Relaxed surfaces of AsTe (P21/c)

Miller indices refer to the conventional cell with roughly a = 7.0 Å, b = 14.3 Å, c = 10.4 Å, beta = 113.6°. A slab's termination, or an adsorbate's site, needn't be the most stable one. Unless it was free, the lattice is the bulk crystal's, which may come from another functional.

A (010) slab (16 As and 16 Te atoms), relaxed in r2SCAN+rVV10:
32
Lattice="7.0269 0 0 2.9195 9.5298 0 0 0 28.3695" pbc="T T F"
Te 4.888 6.906 7.089
Te 8.449 5.463 7.407
As 3.619 8.79 8.346
As 3.774 4.954 8.38
As 8.274 7.827 8.486
Te 5.263 1.532 10.333
Te 1.776 2.835 10.254
As 6.414 3.904 10.449
Te 4.679 8.202 10.652
As 3.565 5.818 10.785
Te 8.195 6.884 10.903
As 6.33 0.681 12.555
As 1.661 1.636 12.558
As 6.179 4.509 12.925
Te 1.47 3.87 13.924
Te 5.034 2.428 14.013
Te 2.98 7.193 14.356
Te 6.443 8.635 14.446
As 4.125 9.274 15.444
As 4.277 5.446 15.815
As 6.634 6.401 15.811
Te 3.221 2.119 17.467
As 5.619 1.053 17.584
Te 6.733 3.437 17.718
As 4.36 8.669 17.921
Te 3.209 6.297 18.037
Te 6.749 7.6 18.115
As 3.301 3.062 19.883
As 5.828 0.189 19.99
As 5.673 4.025 20.024
Te 3.476 0.698 20.963
Te 6.942 2.141 21.281

A (041) slab (64 As and 64 Te atoms), relaxed in r2SCAN+rVV10:
128
Lattice="7.0269 0 0 -2.3759 40.7739 0 0 0 29.9272" pbc="T T F"
Te 3.106 40.758 7.104
Te 1.921 1.459 7.292
Te -1.195 22.327 7.705
As -1.558 39.942 7.8
As 0.082 20.113 8.164
As 1.478 15.094 8.426
Te -0.119 36.096 8.444
Te 2.273 23.56 8.525
Te 6.071 15.978 8.593
As 2.454 20.964 8.634
Te 3.419 37.314 8.757
As 5.325 1.802 8.968
As 0.669 2.752 9.165
Te 2.559 17.309 9.239
As 1.051 38.224 9.414
As -0.075 23.651 9.632
As 0.964 34.452 10.134
As 3.354 35.301 10.399
As -1.745 39.868 10.354
As 1.68 13.556 10.477
Te -0.965 19.79 10.529
Te 1.411 8.817 10.587
Te 4.857 10.358 10.808
Te 5.267 0.051 10.879
Te 1.849 30.973 10.86
Te 1.757 1.357 11.081
As -0.901 16.282 11.163
Te 2.555 20.922 11.228
As 3.789 8.028 11.276
As 0.154 21.95 11.535
As 3.09 28.778 11.521
Te -0.648 13.715 11.617
As 1.432 17.218 11.585
Te -1.722 32.206 11.606
Te 5.299 4.098 11.849
As 4.347 23.815 11.909
As 0.908 37.807 11.935
As -1.567 29.619 11.975
Te 1.966 24.9 12.113
Te 1.816 5.339 12.241
Te -0.232 35.471 12.216
Te 2.773 15.083 12.275
As 1.22 10.58 12.503
Te 3.239 36.816 12.523
Te -1.503 26.062 12.638
As 3.574 11.554 12.733
As 2.955 32.442 12.695
As 6.457 6.264 12.833
As 6.385 2.486 13.59
As 3.605 7.881 13.824
As 1.712 3.38 13.948
Te 4.314 18.003 13.883
Te 2.01 28.668 13.886
As 4.587 22.385 14.017
Te -2.278 39.79 14.155
Te 0.746 19.395 14.329
Te 1.201 8.785 14.388
Te 4.7 10.147 14.626
As -0.387 17.053 14.574
Te -1.504 29.832 14.559
Te 3.566 0.321 14.748
As 2.09 25.211 14.695
As 3.13 30.891 14.737
As -0.992 37.635 14.912
As 4.455 26.094 15.015
Te 2.273 22.635 15.179
As 0.333 32.839 15.19
As 1.373 38.518 15.233
Te 1.139 12.808 15.302
As 6.226 5.902 15.353
Te 4.967 33.897 15.368
Te 4.638 14.17 15.539
Te 5.093 3.56 15.599
Te -1.286 23.939 15.772
As 1.252 0.571 15.911
Te 1.525 4.952 16.044
As 4.127 19.575 15.979
Te 1.454 35.061 16.041
As 2.234 15.074 16.103
As -0.546 20.469 16.337
As -0.618 16.691 17.094
As 2.265 11.402 17.194
As 0.508 31.287 17.233
Te -2.06 37.667 17.289
As 4.619 12.376 17.424
Te 0.224 26.913 17.404
Te 3.066 7.872 17.652
Te 4.023 17.617 17.686
Te 3.695 28.259 17.712
Te 1.497 38.83 17.814
As 2.555 25.922 17.992
As 5.03 34.11 17.952
As -0.884 39.914 18.018
Te 0.54 18.857 18.078
As 4.407 5.738 18.342
Te 6.487 9.24 18.31
Te 5.185 31.524 18.321
As 5.685 1.005 18.392
As 0.373 34.951 18.407
Te 3.283 2.033 18.699
As 2.05 14.927 18.651
As -0.287 6.674 18.764
Te 4.082 21.598 18.846
Te 0.571 22.904 19.048
Te 0.982 12.597 19.119
Te 1.614 32.756 19.067
Te 4.428 14.138 19.34
Te 6.804 3.165 19.398
As 4.159 9.399 19.45
As 0.109 28.428 19.528
As 5.208 23.861 19.574
As 2.499 29.277 19.794
As 3.538 40.078 20.295
As 2.412 25.505 20.513
Te 3.28 5.647 20.688
As 5.17 20.204 20.763
As 0.514 21.154 20.959
Te 0.044 26.415 21.17
As 3.385 1.991 21.293
Te -0.232 6.977 21.335
Te 1.19 40.169 21.402
As 4.361 7.861 21.502
Te 3.582 27.633 21.483
As 5.757 2.842 21.763
As 5.021 23.787 22.127
Te 0.007 0.628 22.222
Te 3.918 21.496 22.635
Te 0.357 22.971 22.823

A (11-1) slab (32 As and 32 Te atoms), relaxed in r2SCAN+rVV10:
64
Lattice="9.967 0 0 -2.0583 15.9553 0 0 0 28.0173" pbc="T T F"
Te 5.666 12.647 7.047
As 7.918 13.495 7.988
Te 0.857 7.264 8.971
As 7.872 5.226 9.061
As 4.349 13.022 9.248
Te 4.678 15.6 9.166
As 3.443 7.132 9.311
Te 5.749 3.748 9.353
As 7.272 15.492 9.469
Te 8.12 11.546 9.69
As 3.996 9.551 9.958
Te 1.695 10.779 9.995
Te 0.758 14.641 10.012
Te 6.872 7.279 10.284
As 3.926 0.896 10.795
As -0.448 4.302 10.777
As 5.994 12.242 11.045
As 0.422 8.758 11.052
Te 3.187 5.892 11.6
Te 8.157 2.349 11.862
As 5.901 3.661 11.941
Te 7.045 14.474 11.872
Te 1.841 1.712 12.149
As 0.477 13.663 12.409
As 5.557 0.09 12.583
As 6.578 6.057 12.566
Te 4.139 9.468 12.55
Te 3.089 13.475 12.729
As 2.056 7.902 12.807
Te 9.188 5.834 12.857
Te 7.795 9.722 13.23
As -0.12 15.696 13.849
As 0.12 10.556 14.168
Te 4.23 0.575 14.787
As 0.003 2.395 15.211
Te 2.837 4.463 15.16
Te 6.878 12.777 15.289
As 6.468 10.207 15.434
Te 7.886 0.829 15.467
As 5.447 4.24 15.452
As -0.477 12.59 15.608
Te 0.218 8.585 15.868
As 6.124 6.636 16.076
Te 2.922 11.778 16.146
Te 3.868 7.948 16.156
Te 8.838 4.405 16.417
As 1.636 1.539 16.966
As 3.973 14.011 16.972
As 2.507 5.995 17.24
As 8.1 9.401 17.222
Te 5.154 3.018 17.734
Te -0.758 11.612 18.005
Te -1.695 15.474 18.022
As 8.029 0.746 18.059
Te 1.847 14.707 18.328
As 2.695 10.76 18.548
As 8.583 3.165 18.706
Te 6.276 6.549 18.664
As 5.618 13.23 18.769
Te 5.289 10.652 18.852
Te 1.201 3.033 19.047
As 4.154 5.071 18.956
As 2.049 12.757 20.03
Te 4.301 13.606 20.97

A (021) slab (32 As and 32 Te atoms), relaxed in r2SCAN+rVV10:
64
Lattice="7.0269 0 0 -1.1879 23.9312 0 0 0 24.921" pbc="T T F"
As 1.467 17.194 7.216
Te 5.173 5.905 7.448
Te 1.349 10.698 7.532
Te 6.07 18.023 7.625
As 3.732 9.745 7.941
Te 1.693 6.947 8.097
Te 4.814 12.104 8.164
Te 0.102 0.349 8.276
As 0.16 21.991 8.261
As 6.251 3.842 8.592
Te 2.58 19.101 8.575
As 1.671 15.184 8.801
As 2.53 22.67 8.933
As 6.358 7.654 9.002
As 1.614 4.56 9.111
Te 3.556 1.316 9.33
As 1.187 11.829 9.878
Te -0.655 15.05 9.944
As 6.137 17.647 10.189
As 3.56 8.86 10.334
As 3.545 12.686 10.364
As 1.213 1.216 10.459
Te -0.916 21.195 10.492
As 1.453 18.429 10.825
Te 5.055 4.206 10.879
Te 2.775 16.177 10.937
Te 1.172 9.579 11.177
As 6.192 6.528 11.289
Te 2.607 22.117 11.467
Te 1.495 5.406 11.581
Te 4.683 10.784 11.75
As 0.21 23.066 11.958
As 5.629 0.865 12.963
Te 1.156 13.147 13.171
Te 4.344 18.526 13.34
Te 3.232 1.814 13.455
As -0.353 17.403 13.632
Te 4.667 14.352 13.744
Te 3.064 7.754 13.984
Te 0.784 19.726 14.042
As 4.386 5.502 14.096
Te 6.755 2.736 14.429
As 4.626 22.715 14.462
As 2.294 11.246 14.557
As 2.279 15.071 14.587
As -0.298 6.284 14.732
Te 6.494 8.881 14.977
As 4.651 12.102 15.043
Te 2.283 22.615 15.591
As 4.225 19.371 15.81
As -0.519 16.277 15.919
As 3.309 1.261 15.988
As 4.168 8.747 16.12
Te 3.258 4.83 16.346
As -0.412 20.09 16.329
Te 5.737 23.582 16.645
As 5.679 1.94 16.66
Te 1.025 11.828 16.757
Te 4.146 16.984 16.824
As 2.107 14.187 16.98
Te -0.231 5.908 17.296
Te 4.49 13.233 17.389
Te 0.666 18.026 17.473
As 4.372 6.737 17.705

A (10-1) slab (32 As and 32 Te atoms), relaxed in r2SCAN+rVV10:
64
Lattice="9.967 0 0 0 14.4718 0 0 0 29.5958" pbc="T T F"
Te 7.754 11.043 7.055
As 0.063 12.163 7.53
Te 6.852 0.158 7.653
As 9.436 0.151 7.986
As 3.927 2.031 8.593
Te 2.924 14.133 8.835
As 6.455 12.367 8.868
Te 1.806 3.246 9.489
Te 0.24 11.164 9.914
As 5.586 2.124 10.529
Te 3.771 10.67 10.459
Te 9.199 0.294 10.588
As 8.099 12.419 10.825
Te 2.839 7.059 11.047
As 6.047 9.488 10.96
As 5.433 7.037 11.407
As 2.644 14.259 11.42
Te 5.259 14.324 11.762
As 1.969 2.222 11.866
As 0.001 5.271 11.972
Te 8.867 7.611 12.226
Te 4.232 3.44 12.339
As 2.471 9.317 12.277
Te 7.878 3.953 12.831
Te 6.196 10.537 13.335
As 1.621 5.202 13.942
Te 9.844 11.052 13.882
Te 5.182 6.909 14.01
As 4.092 9.262 14.236
Te 8.918 0.216 14.402
As 2.162 12.216 14.375
As 1.559 0.201 14.787
As 8.57 7.437 14.809
As 7.967 4.981 15.22
Te 1.212 7.452 15.194
As 6.037 2.026 15.359
Te 4.947 14.145 15.586
Te 0.285 3.816 15.714
As 8.508 12.438 15.654
Te 3.933 3.301 16.261
Te 2.251 11.189 16.765
As 7.658 2.082 17.319
Te 5.898 10.676 17.256
Te 1.262 0.375 17.37
As 0.161 12.507 17.624
As 8.16 9.458 17.73
Te 4.87 7.088 17.834
As 7.485 7.024 18.176
As 4.696 14.273 18.188
Te 7.29 14.295 18.549
As 4.083 2.252 18.636
As 2.03 5.183 18.77
Te 0.93 7.53 19.008
Te 6.358 3.434 19.137
As 4.543 9.36 19.066
Te 9.889 3.929 19.681
Te 8.323 10.481 20.106
As 3.674 5.131 20.727
Te 7.205 6.897 20.761
As 6.202 9.267 21.003
As 0.693 7.387 21.609
Te 3.277 7.394 21.943
As 0.099 4.927 22.066
Te 2.375 3.807 22.541

A (011) slab (32 As and 32 Te atoms), relaxed in r2SCAN+rVV10:
64
Lattice="7.0269 0 0 2.9195 17.3277 0 0 0 31.3074" pbc="T T F"
As 4.214 16.761 7.17
Te 7.097 1.616 7.864
As 6.599 17.171 7.985
Te 5.183 7.199 8.86
Te 3.188 15.283 9.028
Te 3.533 2.171 9.139
As 6.236 4.869 9.298
Te 1.697 7.958 9.865
As 1.596 5.368 10.051
As 1.195 1.738 10.2
Te 6.694 15.863 10.221
Te 8.426 11.784 10.576
As 3.738 10.651 10.678
As 6.346 8.35 10.906
As 4.296 16.624 10.985
Te 5.007 4.502 11.566
Te 4.877 12.76 11.706
As 5.578 0.678 12.393
As 3.507 9.031 12.639
Te 1.446 5.384 12.659
As 6.148 6.551 12.719
Te 3.184 1.404 13.189
As 8.236 12.053 13.171
As 8.734 15.583 13.186
Te 8.145 9.493 13.635
As 3.568 12.629 13.957
Te 6.41 15.065 14.244
Te 6.732 2.022 14.349
Te 4.65 10.346 14.629
As 4.286 4.666 15.068
As 3.299 0.077 15.425
Te 2.849 15.745 15.534
Te 2.99 6.824 15.774
As 6.647 5.164 15.883
As 5.66 0.575 16.24
Te 8.216 12.222 16.679
Te 3.215 3.219 16.959
Te 6.456 7.504 17.063
As 2.271 9.94 17.35
Te 4.721 13.076 17.672
Te 6.762 3.837 18.118
As 4.132 6.986 18.121
As 4.63 10.516 18.136
As 6.718 16.018 18.589
Te 4.393 17.185 18.648
As 2.332 13.538 18.668
As 4.369 4.563 18.915
Te 7.989 9.809 19.601
Te 4.939 0.739 19.741
As 1.543 5.945 20.323
As 6.52 14.219 20.401
As 2.101 11.918 20.63
Te 4.44 10.784 20.731
As 1.725 3.503 21.107
Te 6.172 6.706 21.086
As 4.243 17.201 21.256
Te 4.142 14.611 21.442
As 3.711 0.372 22.009
Te 6.413 3.07 22.169
Te 2.651 7.285 22.28
Te 7.683 15.369 22.448
As 6.267 5.398 23.322
Te 2.849 3.626 23.443
As 1.625 5.808 24.138

A (10-2) slab (48 As and 48 Te atoms), relaxed in r2SCAN+rVV10:
96
Lattice="13.7749 0 0 0 14.4718 0 0 0 28.8114" pbc="T T F"
As 9.697 1.949 7.117
As 2.81 5.287 7.117
Te 1.95 7.612 7.833
Te 8.838 14.096 7.833
As 12.062 2.012 8.099
As 5.175 5.224 8.099
As 12.516 9.457 8.083
As 5.628 12.251 8.083
As 5.339 0.22 8.8
As 12.227 7.016 8.8
Te 10.275 10.597 8.769
Te 3.387 11.111 8.769
Te 8.294 3.244 8.878
Te 1.407 3.992 8.878
Te 5.396 7.517 9.282
Te 12.283 14.191 9.282
Te 2.898 0.236 9.748
Te 9.786 7 9.748
Te 0.029 10.518 10.07
Te 6.916 11.189 10.07
As 2.946 7.505 10.233
As 9.834 14.203 10.233
Te 11.723 3.382 10.276
Te 4.835 3.854 10.276
As 9.497 2.179 10.929
As 2.61 5.057 10.929
As 10.036 9.271 10.996
As 3.148 12.436 10.996
Te 6.405 0.324 11.185
Te 13.292 6.911 11.185
As 12.418 9.255 11.906
As 5.53 12.453 11.906
As 0.958 2.019 11.988
As 7.846 5.217 11.988
Te 6.952 7.558 12.705
Te 0.065 14.15 12.705
As 3.319 2.038 12.927
As 10.207 5.198 12.927
As 3.912 9.497 13.004
As 10.8 12.211 13.004
As 10.498 0.194 13.693
As 3.61 7.042 13.693
Te 1.667 10.654 13.677
Te 8.555 11.053 13.677
Te 13.309 3.307 13.782
Te 6.422 3.929 13.782
Te 10.452 7.466 14.189
Te 3.565 14.241 14.189
Te 8.029 0.23 14.623
Te 1.142 7.006 14.623
Te 5.173 10.543 15.029
Te 12.06 11.165 15.029
Te 3.039 3.418 15.134
Te 9.927 3.818 15.134
As 7.984 7.43 15.118
As 1.096 14.277 15.118
As 0.795 2.261 15.807
As 7.682 4.975 15.807
As 1.388 9.274 15.884
As 8.275 12.434 15.884
Te 11.53 0.322 16.106
Te 4.642 6.914 16.106
As 3.749 9.255 16.824
As 10.636 12.452 16.824
As 6.064 2.019 16.905
As 12.952 5.217 16.905
Te 12.077 7.56 17.626
Te 5.19 14.147 17.626
As 8.446 2.036 17.816
As 1.559 5.2 17.816
As 8.984 9.415 17.883
As 2.097 12.293 17.883
Te 6.759 10.618 18.535
Te 13.647 11.09 18.535
As 1.761 0.269 18.578
As 8.648 6.967 18.578
Te 4.678 3.282 18.741
Te 11.565 3.953 18.741
Te 1.809 7.472 19.063
Te 8.696 14.236 19.063
Te 13.086 0.281 19.529
Te 6.199 6.955 19.529
Te 10.187 10.48 19.933
Te 3.3 11.228 19.933
Te 8.207 3.361 20.043
Te 1.32 3.875 20.043
As 13.142 7.456 20.011
As 6.255 14.252 20.011
As 5.966 2.221 20.728
As 12.853 5.015 20.728
As 6.42 9.248 20.713
As 13.307 12.46 20.713
Te 2.757 0.376 20.978
Te 9.644 6.86 20.978
As 8.785 9.184 21.694
As 1.897 12.523 21.694

A (12-1) slab (48 As and 48 Te atoms), relaxed in r2SCAN+rVV10 with the first 66 atoms held:
96
Lattice="9.967 0 0 -4.1165 19.7483 0 0 0 33.262" pbc="T T F"
As 7.94 4.606 11.69
As -0.131 19.675 11.93
Te 5.708 12.161 12.054
Te 0.838 6.574 12.158
Te 5.045 17.118 12.289
As 3.448 6.33 12.471
As -1.552 16.157 12.522
Te 1.059 15.862 12.789
As -0.428 3.224 13.108
As -1.971 12.683 13.209
Te 1.873 0.301 13.441
Te 8.213 0.995 13.445
Te 6.818 6.169 13.447
As 1.468 18.363 13.412
As 4.042 8.419 13.834
As 5.925 2.186 13.88
Te 3.149 4.436 14.267
Te 1.753 9.61 14.269
Te -1.873 10.304 14.273
As 4.382 11.99 14.301
As -2.145 17.67 14.505
As 0.428 7.381 14.606
Te 4.792 14.491 14.924
As 6.519 4.275 15.242
As -2.564 14.197 15.192
Te 0.805 13.236 15.424
Te -0.838 4.031 15.556
Te 0.143 18.192 15.66
As 5.982 10.678 15.784
As 2.027 6 16.024
Te 4.14 7.534 16.285
Te 3.769 18.248 16.352
As 0.031 0.034 16.613
As 1.927 15.104 16.853
Te 7.766 7.59 16.977
Te 2.896 2.003 17.081
Te 7.103 12.546 17.213
As 5.507 1.758 17.395
As 0.506 11.585 17.445
Te 3.117 11.291 17.713
As -2.486 18.401 18.031
As 0.087 8.112 18.132
As 3.527 13.791 18.336
Te 8.876 1.597 18.37
Te -0.185 15.478 18.364
Te 6.155 16.172 18.368
As 6.1 3.848 18.757
As 3.867 17.363 18.804
Te 3.812 5.038 19.192
Te 0.185 5.733 19.196
As 6.44 7.419 19.225
Te 1.091 19.613 19.19
As -0.087 13.098 19.428
As 2.486 2.809 19.529
Te 6.85 9.92 19.848
As -0.506 9.625 20.115
As 4.46 19.452 20.166
Te 2.864 8.664 20.348
Te -2.896 19.207 20.479
Te 2.201 13.621 20.583
As 8.04 6.106 20.707
As 4.085 1.428 20.947
Te 6.198 2.963 21.208
Te 5.827 13.676 21.276
As -2.027 15.211 21.537
As 3.985 10.532 21.777
Te 3.737 16.803 7.115
As 5.953 17.406 8.299
As 2.401 16.43 9.297
Te 6.236 15.058 9.353
Te 2.643 18.918 10.013
As 5.235 18.826 10.306
Te -1.249 17.799 10.524
As 4.078 15.211 10.802
Te 5.832 3.079 11.447
Te -0.81 7.982 22.114
Te 0.807 17.245 22.122
As 3.413 16.917 22.306
As 2.645 6.993 22.357
Te 5.239 6.77 22.604
As -0.404 13.853 22.94
As 5.607 9.255 23.28
Te 1.869 10.841 23.292
Te -1.688 11.61 23.292
Te -3.162 16.738 23.308
As 4.149 19.008 23.6
As 5.978 12.765 23.707
Te 6.053 0.519 24.109
Te 3.096 15.077 24.126
As 2.032 8.481 24.359
As 0.523 18.134 24.553
As 6.546 14.844 25.094
Te -0.832 14.632 25.38
Te 4.296 8.983 25.499
As 2.162 16.7 25.911
Te 4.337 18.12 26.023

A (001) slab (32 As and 32 Te atoms), relaxed in r2SCAN+rVV10:
64
Lattice="7.0269 0 0 0 14.4718 0 0 0 36.7597" pbc="T T F"
As 1.226 1.773 7.187
As 3.617 1.734 8.079
Te 0.167 14.081 8.13
Te 0.039 3.352 8.87
Te 3.689 13.964 9.371
Te 3.52 3.182 10.246
As 1.325 14.278 10.468
As 1.176 2.321 10.962
As 5.773 12.207 11.534
As 6.283 5.287 11.86
Te 3.436 11.222 12.103
As 5.54 0.184 12.218
Te 5.258 7.55 12.604
As 1.639 5.342 12.788
Te 3.162 0.374 13.325
Te 5.017 3.837 13.61
Te 6.923 11.06 13.576
Te 1.751 7.664 13.955
As 3.258 12.476 14.392
Te 6.701 0.234 14.594
Te 1.447 4.014 15.026
As 6.364 7.489 14.98
As 5.622 12.454 15.356
As 6.151 5.022 15.649
As 3.743 9.544 16.307
As 4.31 2.078 16.624
Te 1.418 10.555 16.913
As 3.517 7.086 16.998
Te 3.226 14.3 17.388
As 6.669 2.018 17.577
Te 1.117 6.913 18.045
Te 4.881 10.717 18.349
Te 3.012 3.482 18.41
Te 6.776 14.149 18.715
As 1.224 9.254 19.183
Te 4.666 7.064 19.372
Te 6.475 3.319 19.847
As 4.375 14.322 19.762
As 3.583 9.314 20.135
As 4.15 2.308 20.452
As 1.742 12.258 21.111
As 2.27 5.218 21.403
Te 6.445 11.25 21.733
As 1.528 0.253 21.779
Te 1.192 7.47 22.165
As 4.635 5.24 22.367
Te 6.141 0.428 22.804
Te 2.876 11.073 23.149
Te 0.97 3.824 23.184
Te 4.73 7.61 23.434
As 6.254 12.578 23.972
Te 2.635 0.314 24.156
As 2.352 7.42 24.542
Te 4.457 3.986 24.657
As 1.61 12.523 24.9
As 2.12 4.971 25.226
As 6.717 9.557 25.798
As 6.567 7.042 26.292
Te 4.373 10.418 26.514
Te 4.204 6.728 27.389
Te 0.826 10.588 27.889
Te 0.699 6.845 28.629
As 4.275 8.97 28.68
As 6.666 9.009 29.573

A (11-2) slab (48 As and 48 Te atoms), relaxed in r2SCAN+rVV10 with the first 55 atoms held:
96
Lattice="13.7749 0 0 -5.0739 15.2665 0 0 0 30.7574" pbc="T T F"
Te -0.298 7.364 11.589
As 9.373 12.79 11.738
Te 0.249 11.12 11.902
Te 7.136 11.464 12.018
As 4.574 1.877 12.138
As 6.216 5.035 12.101
Te -1.37 14.688 12.096
As 6.527 7.575 12.259
Te 3.183 6.764 12.961
As 6.936 1.62 13.051
Te 3.741 10.546 13.143
As -4.713 14.911 13.146
As 11.462 4.972 13.177
Te -3.146 11.172 13.353
As -0.049 9.093 13.527
Te 2.112 14.337 13.552
Te 6.589 14.648 14.036
As 0.049 4.626 14.061
Te 3.146 2.546 14.235
Te 10.034 3.172 14.445
As 2.313 8.746 14.411
As -0.361 14.074 14.442
As 6.839 12.099 14.537
Te 10.592 6.955 14.627
As 7.248 6.143 15.329
As 7.559 8.683 15.487
As 9.2 11.842 15.45
Te -3.704 14.297 15.492
Te 6.639 2.255 15.571
Te -0.249 2.598 15.686
As 4.402 0.928 15.85
Te 0.298 6.355 15.999
Te 4.776 5.816 16.197
As 0.672 11.242 16.347
Te 5.322 9.572 16.511
Te -1.565 9.916 16.626
As 9.648 0.329 16.746
As 11.289 3.487 16.71
Te 3.704 13.14 16.704
As 11.601 6.027 16.868
Te 8.257 5.216 17.57
As 12.01 0.072 17.659
As 2.761 3.424 17.786
Te 8.815 8.998 17.751
As 0.361 13.363 17.754
Te 1.928 9.624 17.962
As 5.025 7.545 18.136
Te 7.186 12.789 18.161
Te -2.112 13.1 18.644
As 5.123 3.077 18.669
Te 8.22 0.998 18.843
As 7.387 7.198 19.019
Te 1.333 1.624 19.054
As 4.713 12.526 19.051
Te 1.891 5.407 19.235
As 4.169 14.391 7.094
Te 1.984 13.029 7.361
As -0.445 3.202 7.474
Te 12.39 0.796 7.557
As 1.904 2.933 8.457
As 8.9 1.199 8.56
As 6.433 6.544 8.583
Te 5.549 12.835 8.636
Te 2.004 0.42 9.055
Te 6.471 0.846 9.447
Te 11.918 4.044 9.492
As 8.794 6.167 9.503
Te 5.023 4.735 9.804
As 13.304 0.281 9.941
As 1.718 13.561 9.878
Te 5.58 8.514 10.019
As 2.153 7.672 10.73
As 4.114 13.343 10.761
Te 9.949 0.559 10.878
Te 1.565 3.729 10.906
As 2.475 10.211 10.893
Te 8.453 4.139 11.087
As -0.712 2.486 11.221
Te 8.993 7.929 11.386
As -1.865 10.562 19.114
As 12.229 4.533 19.94
As 0.514 10.297 20.045
As -1.163 7.067 20.102
Te 1.322 12.754 20.096
Te 11.737 0.664 20.174
Te 4.854 1.075 20.303
As 4.409 14.65 20.446
Te 5.353 4.774 20.627
Te 9.777 4.231 20.83
Te 10.407 8.019 21.112
As 2.601 1.923 21.298
As 2.896 4.464 21.464
Te -0.58 3.604 22.171
Te 0.072 7.338 22.366
As 10.02 6.012 22.695
As -1.386 5.594 23.603

A (10-4) slab (80 As and 80 Te atoms), relaxed in r2SCAN+rVV10:
160
Lattice="14.4718 0 0 0 25.8229 0 0 0 28.4282" pbc="T T F"
As 9.46 5.393 7.142
As 12.248 18.305 7.142
As 2 5.914 7.337
As 1.944 8.476 7.307
As 5.236 18.825 7.337
As 5.292 21.388 7.307
As 7.018 5.437 7.943
As 0.218 18.348 7.943
Te 14.102 9.025 8.316
Te 7.606 21.937 8.316
Te 14.178 5.3 8.358
Te 7.53 18.211 8.358
Te 10.512 3.469 8.515
Te 11.196 16.381 8.515
Te 10.591 7.244 8.574
Te 11.116 20.156 8.574
Te 3.375 5.413 9.477
Te 3.255 9.117 9.455
Te 3.861 18.325 9.477
Te 3.981 22.028 9.455
Te 6.927 3.531 9.705
Te 7.016 7.36 9.685
As 12.232 11.869 9.731
Te 0.308 16.442 9.705
Te 0.22 20.271 9.685
As 9.475 24.78 9.731
As 1.954 1.946 9.854
As 5.231 12.306 9.853
As 5.282 14.858 9.854
As 2.005 25.217 9.853
As 14.215 7.198 10.166
As 7.492 20.11 10.166
As 0.197 11.897 10.512
As 7.038 24.809 10.512
As 9.261 4.088 10.713
As 9.284 6.643 10.738
As 12.447 17 10.713
As 12.423 19.555 10.738
Te 14.093 2.479 10.85
Te 7.614 15.39 10.85
As 2.2 7.236 10.916
Te 7.508 11.62 10.884
As 5.036 20.147 10.916
Te 14.199 24.531 10.884
Te 11.2 9.881 11.047
Te 10.508 22.792 11.047
Te 10.669 0.701 11.259
Te 11.039 13.612 11.259
Te 3.245 2.584 12.029
Te 3.826 11.778 11.975
Te 3.991 15.496 12.029
Te 3.41 24.689 11.975
As 12.204 5.219 12.345
Te 0.328 9.998 12.314
As 9.504 18.13 12.345
Te 6.908 22.909 12.314
Te 7.051 0.858 12.352
Te 0.185 13.769 12.352
As 5.21 5.807 12.476
As 5.239 8.351 12.479
As 2.026 18.718 12.476
As 1.997 21.263 12.479
As 14.225 0.612 12.69
As 7.483 13.523 12.69
As 0.19 5.243 13.081
As 7.046 18.154 13.081
As 12.434 10.459 13.292
As 9.274 23.371 13.292
As 9.313 0.091 13.404
As 2.205 0.66 13.445
As 12.394 13.002 13.404
As 5.031 13.571 13.445
Te 7.569 8.923 13.493
Te 14.139 21.835 13.493
Te 7.471 5.12 13.58
Te 14.237 18.031 13.58
Te 11.166 3.302 13.773
Te 11.048 7.048 13.806
Te 10.541 16.214 13.773
Te 10.659 19.96 13.806
Te 3.813 5.262 14.622
Te 3.423 18.173 14.622
Te 3.93 9.008 14.655
Te 3.305 21.92 14.655
Te 0.235 7.191 14.848
Te 7.001 20.102 14.848
Te 0.333 3.387 14.935
Te 6.903 16.299 14.935
As 9.441 11.651 14.983
As 2.078 12.219 15.025
As 12.267 24.562 14.983
As 5.158 25.131 15.025
As 5.198 1.851 15.137
As 2.038 14.763 15.137
As 7.425 7.068 15.348
As 14.282 19.979 15.348
As 6.989 11.699 15.738
As 0.247 24.61 15.738
As 12.475 3.959 15.949
As 9.233 16.871 15.949
As 12.446 6.504 15.952
As 9.262 19.415 15.952
Te 7.564 2.312 16.114
As 4.968 7.092 16.083
Te 14.287 11.452 16.077
Te 14.144 15.224 16.114
As 2.268 20.003 16.083
Te 7.421 24.364 16.077
Te 10.48 9.726 16.4
Te 11.227 22.638 16.4
Te 11.062 0.533 16.453
Te 10.646 13.444 16.453
Te 3.433 11.61 17.169
Te 3.803 24.521 17.169
Te 3.964 2.43 17.381
Te 3.272 15.341 17.381
Te 0.272 0.691 17.545
As 9.436 5.074 17.512
Te 6.964 13.602 17.545
As 12.272 17.986 17.512
Te 6.857 9.832 17.578
Te 0.379 22.743 17.578
As 2.048 5.667 17.69
As 2.025 8.222 17.715
As 5.187 18.578 17.69
As 5.211 21.134 17.715
As 7.433 0.413 17.916
As 14.274 13.325 17.916
As 6.979 5.112 18.262
As 0.257 18.023 18.262
As 12.467 0.004 18.575
As 9.19 10.364 18.574
As 9.241 12.916 18.575
As 12.518 23.276 18.574
As 4.997 0.442 18.697
Te 14.251 4.951 18.743
Te 14.163 8.779 18.723
As 2.239 13.353 18.697
Te 7.456 17.862 18.743
Te 7.544 21.691 18.723
Te 10.491 3.193 18.973
Te 10.611 6.897 18.951
Te 11.217 16.105 18.973
Te 11.097 19.809 18.951
Te 3.356 5.066 19.855
Te 3.276 8.841 19.913
Te 3.88 17.978 19.855
Te 3.96 21.753 19.913
Te 6.866 3.285 20.112
Te 6.942 7.01 20.07
Te 0.37 16.197 20.112
Te 0.294 19.922 20.07
As 14.254 6.873 20.485
As 7.454 19.785 20.485
As 9.18 3.834 21.121
As 9.236 6.397 21.091
As 12.528 16.746 21.121
As 12.472 19.308 21.091
As 2.224 6.917 21.286
As 5.012 19.829 21.286
